Relaxed structures from a DFT study of the reaction Si2H6* → SiH3SiH2* + H* on Si-terminated C54-TiSi2(111) precovered with 8.8 Br per nm²

They can include metastable forms and reference structures, such as a clean host or a free molecule. Learned potentials proposed many of the starting structures, and made any amorphous part.

A slab (Br12Si48Ti24), relaxed in rev-vdW-DF2 with the first 30 atoms held:
84
Lattice="11.8869 0 0 -3.2621 11.4608 0 0 0 25" pbc="T T F"
Si 0.07 2.651 6
Si 6.014 2.651 6
Si 2.945 6.471 6
Si 8.889 6.471 6
Si -0.123 10.292 6
Si 5.82 10.292 6
Si 3.042 1.896 6.934
Si 8.986 1.896 6.934
Si -0.026 5.716 6.934
Si 5.917 5.716 6.934
Si 2.849 9.536 6.934
Si 8.792 9.536 6.934
Ti 5.072 0.384 7.256
Ti 11.016 0.384 7.256
Ti 2.004 4.204 7.256
Ti 7.947 4.204 7.256
Ti -1.065 8.024 7.256
Ti 4.879 8.024 7.256
Ti -0.968 3.448 8.19
Ti 4.975 3.448 8.19
Ti 1.907 7.269 8.19
Ti 7.85 7.269 8.19
Ti -1.162 11.089 8.19
Ti 4.782 11.089 8.19
Si 1.062 1.936 8.512
Si 7.005 1.936 8.512
Si 3.937 5.757 8.512
Si 9.88 5.757 8.512
Si 0.868 9.577 8.512
Si 6.812 9.577 8.512
Si 3.996 1.228 9.407
Si 9.914 1.263 9.385
Si 0.922 4.998 9.449
Si 6.852 5.038 9.442
Si -2.192 8.885 9.427
Si 3.773 8.87 9.467
Si 2.894 3.449 9.699
Si 8.852 3.493 9.702
Si -0.209 7.304 9.697
Si 5.758 7.335 9.705
Si 2.706 11.143 9.671
Si 8.661 11.184 9.722
Si -0.138 10.352 10.534
Si 5.856 10.477 10.499
Si 5.981 2.725 10.552
Si 2.873 6.51 10.579
Si 8.819 6.506 10.645
Si -0.021 2.607 10.747
Ti -1.093 4.958 10.989
Ti 7.984 1.234 11.064
Ti 7.776 8.828 11.147
Ti 2.115 1.146 11.151
Ti 4.857 4.976 11.189
Ti 1.825 8.799 11.195
Ti 5.077 0.381 11.94
Ti 1.847 4.081 11.929
Ti 7.809 4.171 11.921
Si 6.765 6.505 11.942
Si 0.876 6.404 11.954
Ti -1.177 7.968 12.049
Si -2.123 10.393 12.024
Si 3.877 10.396 12.038
Ti 10.925 0.343 12.12
Si 4.043 2.673 12.066
Ti 4.688 7.916 12.065
Si 9.9 2.682 12.221
Si 6.084 9.948 12.927
Si 0.046 10.266 13.06
Si 6.104 2.784 13.202
Si 3.331 5.646 13.296
Si 10.225 5.595 13.345
Si -0.223 3.678 13.479
Br 2.594 8.075 13.638
Br 8.61 8.095 13.567
Br 2.307 2.186 13.802
Br 3.134 11.293 14.23
Br 11.444 0.112 14.536
Br 8.367 4.836 14.495
Br -0.427 7.082 14.706
Br 5.663 8.44 14.769
Br -0.124 10.471 15.368
Br 5.876 2.85 15.503
Br 3.515 5.449 15.546
Br -0.257 3.501 15.767
